Relaxed structures from a DFT study of the etch step *TiCl2 + *Cl → TiCl3(g) (the Ti is an adatom, and takes Cl from the terrace) on Ti(0001) with 5.1 Cl per nm² on its terrace

They can include metastable forms and reference structures, such as a clean host or a free molecule. Learned potentials proposed many of the starting structures, and made any amorphous part.

A slab (Cl8Ti65, net moment 10.8 μB), relaxed in r2SCAN+rVV10 with the first 32 atoms held:
73
Lattice="11.7103 0 0 -5.8552 10.1414 0 0 0 22.5" pbc="T T F"
Ti 0 1.69 6
Ti 2.928 1.69 6
Ti 5.855 1.69 6
Ti 8.783 1.69 6
Ti -1.464 4.226 6
Ti 1.464 4.226 6
Ti 4.391 4.226 6
Ti 7.319 4.226 6
Ti -2.928 6.761 6
Ti 0 6.761 6
Ti 2.928 6.761 6
Ti 5.855 6.761 6
Ti -4.391 9.296 6
Ti -1.464 9.296 6
Ti 1.464 9.296 6
Ti 4.391 9.296 6
Ti 1.464 0.845 8.313
Ti 4.391 0.845 8.313
Ti 7.319 0.845 8.313
Ti 10.246 0.845 8.313
Ti 0 3.381 8.313
Ti 2.928 3.381 8.313
Ti 5.855 3.381 8.313
Ti 8.783 3.381 8.313
Ti -1.464 5.916 8.313
Ti 1.464 5.916 8.313
Ti 4.391 5.916 8.313
Ti 7.319 5.916 8.313
Ti -2.928 8.451 8.313
Ti 0 8.451 8.313
Ti 2.928 8.451 8.313
Ti 5.855 8.451 8.313
Ti 2.9 1.519 10.603
Ti 1.31 4.303 10.574
Ti 4.57 4.347 10.62
Ti 8.766 1.681 10.743
Ti -2.886 6.749 10.71
Ti 1.387 9.335 10.711
Ti 4.418 9.311 10.723
Ti 0.102 1.715 10.767
Ti 5.757 1.765 10.773
Ti 7.345 4.148 10.759
Ti -1.47 4.15 10.821
Ti 2.93 6.605 10.762
Ti 0.074 6.842 10.784
Ti 5.763 6.851 10.759
Ti -4.458 9.282 10.778
Ti -1.404 9.31 10.776
Ti 2.958 3.395 12.412
Ti 7.301 5.921 12.802
Ti 2.881 8.417 12.77
Ti 10.27 0.903 12.915
Ti -2.948 8.463 12.91
Ti 7.295 0.866 12.994
Ti 4.313 0.95 12.995
Ti 0.23 3.327 13.021
Ti 8.772 3.331 13.043
Ti 1.493 5.745 13.032
Ti -1.388 5.942 12.99
Ti 5.737 3.43 13.053
Ti 0.015 8.426 13.09
Ti 5.844 8.497 13.07
Ti 1.592 0.885 13.184
Ti 4.399 5.84 13.166
Cl 8.69 5.185 14.736
Cl 5.742 0.092 14.823
Cl 8.893 1.543 14.843
Ti 2.918 3.346 14.753
Cl 4.173 7.77 14.784
Cl 0.158 6.683 14.892
Cl -4.245 9.127 14.886
Cl 0.797 2.309 15.274
Cl 5.018 4.384 15.312

A slab (Cl8Ti65, net moment 14.4 μB), relaxed in r2SCAN+rVV10 with the first 32 atoms held:
73
Lattice="11.7103 0 0 -5.8552 10.1414 0 0 0 22.5" pbc="T T F"
Ti 0 1.69 6
Ti 2.928 1.69 6
Ti 5.855 1.69 6
Ti 8.783 1.69 6
Ti -1.464 4.226 6
Ti 1.464 4.226 6
Ti 4.391 4.226 6
Ti 7.319 4.226 6
Ti -2.928 6.761 6
Ti 0 6.761 6
Ti 2.928 6.761 6
Ti 5.855 6.761 6
Ti -4.391 9.296 6
Ti -1.464 9.296 6
Ti 1.464 9.296 6
Ti 4.391 9.296 6
Ti 1.464 0.845 8.313
Ti 4.391 0.845 8.313
Ti 7.319 0.845 8.313
Ti 10.246 0.845 8.313
Ti 0 3.381 8.313
Ti 2.928 3.381 8.313
Ti 5.855 3.381 8.313
Ti 8.783 3.381 8.313
Ti -1.464 5.916 8.313
Ti 1.464 5.916 8.313
Ti 4.391 5.916 8.313
Ti 7.319 5.916 8.313
Ti -2.928 8.451 8.313
Ti 0 8.451 8.313
Ti 2.928 8.451 8.313
Ti 5.855 8.451 8.313
Ti 5.836 1.57 10.508
Ti 4.277 4.273 10.51
Ti 0.056 1.64 10.686
Ti 2.948 1.703 10.75
Ti 1.475 4.258 10.735
Ti 7.479 4.315 10.693
Ti -1.431 9.291 10.734
Ti -4.411 9.369 10.686
Ti 8.733 1.766 10.781
Ti -1.494 4.148 10.814
Ti 5.901 6.677 10.783
Ti -3.007 6.771 10.813
Ti 2.902 6.806 10.801
Ti 1.485 9.25 10.795
Ti 4.336 9.264 10.783
Ti -0.043 6.735 10.887
Ti 5.83 3.366 12.385
Ti 0.051 3.307 12.842
Ti -2.967 8.529 12.838
Ti 4.495 0.93 12.919
Ti 10.324 0.934 12.943
Ti 7.173 0.969 12.883
Ti 3.054 3.428 12.921
Ti 4.431 5.731 12.89
Ti 5.969 8.467 12.945
Ti 1.606 0.926 13.03
Ti -1.584 5.843 13.024
Ti 2.962 8.481 13.036
Ti 1.52 5.88 13.061
Ti -0.006 8.516 13.059
Ti 8.638 3.32 13.251
Ti 7.201 5.814 13.255
Ti 5.557 3.201 14.67
Cl 0.149 0.082 14.763
Cl 8.692 1.126 14.796
Cl -0.064 4.808 14.753
Cl 5.353 6.949 14.805
Cl -1.726 7.678 14.751
Cl 3.337 1.924 14.938
Cl 1.598 7.684 14.852
Cl 7.644 4.399 15.371

A slab (Cl8Ti65, net moment 11.1 μB), relaxed in r2SCAN+rVV10 with the first 32 atoms held:
73
Lattice="11.7103 0 0 -5.8552 10.1414 0 0 0 22.5" pbc="T T F"
Ti 0 1.69 6
Ti 2.928 1.69 6
Ti 5.855 1.69 6
Ti 8.783 1.69 6
Ti -1.464 4.226 6
Ti 1.464 4.226 6
Ti 4.391 4.226 6
Ti 7.319 4.226 6
Ti -2.928 6.761 6
Ti 0 6.761 6
Ti 2.928 6.761 6
Ti 5.855 6.761 6
Ti -4.391 9.296 6
Ti -1.464 9.296 6
Ti 1.464 9.296 6
Ti 4.391 9.296 6
Ti 1.464 0.845 8.313
Ti 4.391 0.845 8.313
Ti 7.319 0.845 8.313
Ti 10.246 0.845 8.313
Ti 0 3.381 8.313
Ti 2.928 3.381 8.313
Ti 5.855 3.381 8.313
Ti 8.783 3.381 8.313
Ti -1.464 5.916 8.313
Ti 1.464 5.916 8.313
Ti 4.391 5.916 8.313
Ti 7.319 5.916 8.313
Ti -2.928 8.451 8.313
Ti 0 8.451 8.313
Ti 2.928 8.451 8.313
Ti 5.855 8.451 8.313
Ti 2.896 1.518 10.582
Ti 1.315 4.321 10.564
Ti 4.556 4.357 10.615
Ti 8.756 1.707 10.696
Ti 0.119 1.757 10.727
Ti 5.707 1.765 10.733
Ti -2.892 6.75 10.713
Ti 4.36 9.214 10.745
Ti -1.363 9.332 10.748
Ti -1.515 4.147 10.814
Ti 7.338 4.103 10.796
Ti 2.961 6.68 10.81
Ti 0.022 6.817 10.788
Ti 5.843 6.829 10.767
Ti 1.481 9.249 10.844
Ti -4.493 9.353 10.77
Ti 2.931 3.396 12.4
Ti 10.303 0.861 12.77
Ti 7.338 5.863 12.831
Ti 7.229 0.944 12.915
Ti -1.42 5.893 12.949
Ti -2.957 8.475 12.862
Ti 4.223 0.957 12.955
Ti 0.194 3.401 13.007
Ti 1.513 5.787 12.969
Ti 8.786 3.255 13.084
Ti 5.704 3.398 13.05
Ti 4.451 5.831 13.135
Ti 2.934 8.381 13.093
Ti -0.085 8.462 13.072
Ti 5.878 8.532 13.052
Ti 1.524 0.945 13.208
Ti 2.869 3.384 14.739
Cl 5.671 0.227 14.772
Cl 8.91 1.315 14.755
Cl -2.945 5.137 14.763
Cl 1.315 7.426 14.817
Cl 4.513 7.645 14.873
Cl -4.191 9.181 14.861
Cl 0.762 2.358 15.279
Cl 5.013 4.311 15.307

A slab (Cl5Ti64, net moment 6.8 μB), relaxed in r2SCAN+rVV10 with the first 32 atoms held:
69
Lattice="11.7103 0 0 -5.8552 10.1414 0 0 0 22.5" pbc="T T F"
Ti 0 1.69 6
Ti 2.928 1.69 6
Ti 5.855 1.69 6
Ti 8.783 1.69 6
Ti -1.464 4.226 6
Ti 1.464 4.226 6
Ti 4.391 4.226 6
Ti 7.319 4.226 6
Ti -2.928 6.761 6
Ti 0 6.761 6
Ti 2.928 6.761 6
Ti 5.855 6.761 6
Ti -4.391 9.296 6
Ti -1.464 9.296 6
Ti 1.464 9.296 6
Ti 4.391 9.296 6
Ti 1.464 0.845 8.313
Ti 4.391 0.845 8.313
Ti 7.319 0.845 8.313
Ti 10.246 0.845 8.313
Ti 0 3.381 8.313
Ti 2.928 3.381 8.313
Ti 5.855 3.381 8.313
Ti 8.783 3.381 8.313
Ti -1.464 5.916 8.313
Ti 1.464 5.916 8.313
Ti 4.391 5.916 8.313
Ti 7.319 5.916 8.313
Ti -2.928 8.451 8.313
Ti 0 8.451 8.313
Ti 2.928 8.451 8.313
Ti 5.855 8.451 8.313
Ti 0.046 1.686 10.663
Ti 1.477 4.223 10.681
Ti 4.372 4.278 10.687
Ti -0.026 6.738 10.697
Ti -4.423 9.295 10.744
Ti 5.808 1.619 10.76
Ti 2.98 1.664 10.805
Ti 8.754 1.743 10.758
Ti -1.489 4.197 10.803
Ti 7.375 4.225 10.76
Ti 5.869 6.73 10.776
Ti -2.928 6.767 10.755
Ti 2.941 6.787 10.78
Ti -1.488 9.321 10.814
Ti 1.497 9.293 10.774
Ti 4.374 9.283 10.764
Ti 0.079 3.356 12.849
Ti 5.807 3.387 12.808
Ti 1.413 0.869 12.941
Ti 10.303 0.931 12.894
Ti 2.939 3.419 12.887
Ti 1.425 5.89 12.872
Ti 0.015 8.38 12.925
Ti 7.336 0.909 13.009
Ti -1.433 5.937 12.964
Ti 4.384 5.87 12.985
Ti 7.316 5.906 12.982
Ti -2.988 8.426 12.96
Ti 2.922 8.447 13.007
Ti 5.848 8.459 12.962
Ti 4.399 0.848 13.132
Ti 8.767 3.36 13.108
Cl -2.903 5.184 14.829
Cl 4.41 7.596 14.808
Cl 0.153 9.969 14.803
Cl -3.139 10.076 14.808
Cl 8.928 1.568 14.856

A slab (Cl8Ti65, net moment 11.4 μB), relaxed in r2SCAN+rVV10 with the first 32 atoms held:
73
Lattice="11.7103 0 0 -5.8552 10.1414 0 0 0 22.5" pbc="T T F"
Ti 0 1.69 6
Ti 2.928 1.69 6
Ti 5.855 1.69 6
Ti 8.783 1.69 6
Ti -1.464 4.226 6
Ti 1.464 4.226 6
Ti 4.391 4.226 6
Ti 7.319 4.226 6
Ti -2.928 6.761 6
Ti 0 6.761 6
Ti 2.928 6.761 6
Ti 5.855 6.761 6
Ti -4.391 9.296 6
Ti -1.464 9.296 6
Ti 1.464 9.296 6
Ti 4.391 9.296 6
Ti 1.464 0.845 8.313
Ti 4.391 0.845 8.313
Ti 7.319 0.845 8.313
Ti 10.246 0.845 8.313
Ti 0 3.381 8.313
Ti 2.928 3.381 8.313
Ti 5.855 3.381 8.313
Ti 8.783 3.381 8.313
Ti -1.464 5.916 8.313
Ti 1.464 5.916 8.313
Ti 4.391 5.916 8.313
Ti 7.319 5.916 8.313
Ti -2.928 8.451 8.313
Ti 0 8.451 8.313
Ti 2.928 8.451 8.313
Ti 5.855 8.451 8.313
Ti 5.823 1.512 10.54
Ti 4.21 4.322 10.595
Ti 7.505 4.31 10.622
Ti -0.024 1.705 10.722
Ti 2.981 1.782 10.748
Ti 8.714 1.781 10.734
Ti 1.441 4.175 10.721
Ti 5.883 6.583 10.703
Ti 4.343 9.369 10.727
Ti -1.459 4.151 10.763
Ti -3.033 6.842 10.788
Ti 0.029 6.812 10.786
Ti 3.082 6.851 10.822
Ti 1.476 9.241 10.802
Ti -4.32 9.352 10.762
Ti -1.462 9.238 10.89
Ti 5.864 3.316 12.354
Ti -1.49 5.906 12.845
Ti 5.821 8.294 12.806
Ti 1.44 0.954 12.901
Ti 7.284 0.96 12.875
Ti 1.553 5.889 12.876
Ti 4.355 0.943 13.005
Ti 10.157 0.919 12.976
Ti 0.062 3.418 12.962
Ti 4.529 5.765 13.03
Ti 3.031 3.45 13.111
Ti 7.275 5.773 13.113
Ti -3.031 8.433 13.091
Ti 3.011 8.545 13.062
Ti 8.698 3.42 13.195
Ti 0.042 8.468 13.175
Ti 5.804 3.075 14.681
Cl 2.68 0.143 14.794
Cl -1.291 2.615 14.829
Cl -1.588 7.371 14.807
Cl 1.689 7.442 14.822
Cl 4.729 9.348 14.755
Cl 5.971 0.585 14.972
Cl 3.91 4.537 15.241
Cl 7.654 4.577 15.331

A slab (Cl8Ti65, net moment 9.7 μB), relaxed in r2SCAN+rVV10 with the first 32 atoms held:
73
Lattice="11.7103 0 0 -5.8552 10.1414 0 0 0 22.5" pbc="T T F"
Ti 0 1.69 6
Ti 2.928 1.69 6
Ti 5.855 1.69 6
Ti 8.783 1.69 6
Ti -1.464 4.226 6
Ti 1.464 4.226 6
Ti 4.391 4.226 6
Ti 7.319 4.226 6
Ti -2.928 6.761 6
Ti 0 6.761 6
Ti 2.928 6.761 6
Ti 5.855 6.761 6
Ti -4.391 9.296 6
Ti -1.464 9.296 6
Ti 1.464 9.296 6
Ti 4.391 9.296 6
Ti 1.464 0.845 8.313
Ti 4.391 0.845 8.313
Ti 7.319 0.845 8.313
Ti 10.246 0.845 8.313
Ti 0 3.381 8.313
Ti 2.928 3.381 8.313
Ti 5.855 3.381 8.313
Ti 8.783 3.381 8.313
Ti -1.464 5.916 8.313
Ti 1.464 5.916 8.313
Ti 4.391 5.916 8.313
Ti 7.319 5.916 8.313
Ti -2.928 8.451 8.313
Ti 0 8.451 8.313
Ti 2.928 8.451 8.313
Ti 5.855 8.451 8.313
Ti 5.846 1.513 10.57
Ti 4.223 4.332 10.613
Ti 7.508 4.317 10.623
Ti -0.026 1.695 10.709
Ti 8.7 1.763 10.741
Ti -1.454 4.139 10.75
Ti 1.449 4.159 10.705
Ti 4.338 9.344 10.739
Ti -4.316 9.355 10.685
Ti 3.009 1.772 10.758
Ti 5.873 6.597 10.779
Ti -3.034 6.844 10.771
Ti 0.009 6.797 10.757
Ti 3.065 6.836 10.82
Ti -1.456 9.25 10.842
Ti 1.49 9.223 10.837
Ti 5.849 3.344 12.388
Ti -1.502 5.89 12.826
Ti 1.504 5.883 12.846
Ti 5.915 8.445 12.793
Ti 1.417 0.916 12.871
Ti 7.307 0.915 12.937
Ti 10.198 0.889 12.93
Ti 4.396 0.908 13.015
Ti 0.065 3.411 12.951
Ti -3.036 8.465 13.028
Ti 3.001 3.435 13.074
Ti 7.305 5.74 13.093
Ti 4.448 5.76 13.14
Ti -0.007 8.439 13.122
Ti 2.997 8.485 13.092
Ti 8.717 3.4 13.164
Ti 5.857 3.153 14.721
Cl 2.702 0.18 14.769
Cl -1.284 2.488 14.805
Cl -1.672 7.363 14.77
Cl 1.528 7.434 14.794
Cl 4.75 7.655 14.774
Cl 5.98 0.701 15.063
Cl 3.828 4.327 15.309
Cl 7.71 4.577 15.325

A slab (Cl8Ti65, net moment 9.7 μB), relaxed in r2SCAN+rVV10 with the first 32 atoms held:
73
Lattice="11.7103 0 0 -5.8552 10.1414 0 0 0 22.5" pbc="T T F"
Ti 0 1.69 6
Ti 2.928 1.69 6
Ti 5.855 1.69 6
Ti 8.783 1.69 6
Ti -1.464 4.226 6
Ti 1.464 4.226 6
Ti 4.391 4.226 6
Ti 7.319 4.226 6
Ti -2.928 6.761 6
Ti 0 6.761 6
Ti 2.928 6.761 6
Ti 5.855 6.761 6
Ti -4.391 9.296 6
Ti -1.464 9.296 6
Ti 1.464 9.296 6
Ti 4.391 9.296 6
Ti 1.464 0.845 8.313
Ti 4.391 0.845 8.313
Ti 7.319 0.845 8.313
Ti 10.246 0.845 8.313
Ti 0 3.381 8.313
Ti 2.928 3.381 8.313
Ti 5.855 3.381 8.313
Ti 8.783 3.381 8.313
Ti -1.464 5.916 8.313
Ti 1.464 5.916 8.313
Ti 4.391 5.916 8.313
Ti 7.319 5.916 8.313
Ti -2.928 8.451 8.313
Ti 0 8.451 8.313
Ti 2.928 8.451 8.313
Ti 5.855 8.451 8.313
Ti -0.128 6.837 10.549
Ti 1.466 4.039 10.624
Ti 3.086 6.852 10.62
Ti 5.888 1.666 10.705
Ti 8.782 1.689 10.712
Ti -1.388 4.246 10.701
Ti 7.353 4.215 10.711
Ti 1.481 9.231 10.7
Ti -0.033 1.707 10.786
Ti 2.997 1.764 10.79
Ti 4.272 4.295 10.819
Ti 5.825 6.672 10.791
Ti -2.946 6.788 10.796
Ti -1.501 9.299 10.792
Ti 4.372 9.315 10.791
Ti -4.356 9.27 10.866
Ti 1.441 5.928 12.391
Ti 7.342 0.777 12.91
Ti 4.461 0.867 12.904
Ti 10.193 0.877 12.938
Ti 8.858 3.398 12.906
Ti -1.394 5.863 12.923
Ti 7.329 5.852 12.912
Ti 0.083 8.422 12.92
Ti 1.482 0.901 12.98
Ti 5.808 3.399 12.964
Ti 2.826 8.408 13.045
Ti 5.816 8.406 12.995
Ti -0.008 3.489 13.054
Ti 2.813 3.498 13.187
Ti 4.231 5.955 13.175
Ti -2.849 8.409 13.171
Cl 7.42 2.485 14.698
Ti 1.233 6.059 14.703
Cl 11.545 0.102 14.765
Cl 3.088 0.232 14.81
Cl 7.213 7.362 14.819
Cl 4.491 4.173 14.926
Cl -0.941 7.311 14.976
Cl 1.166 3.694 15.296
Cl 3.255 7.294 15.284
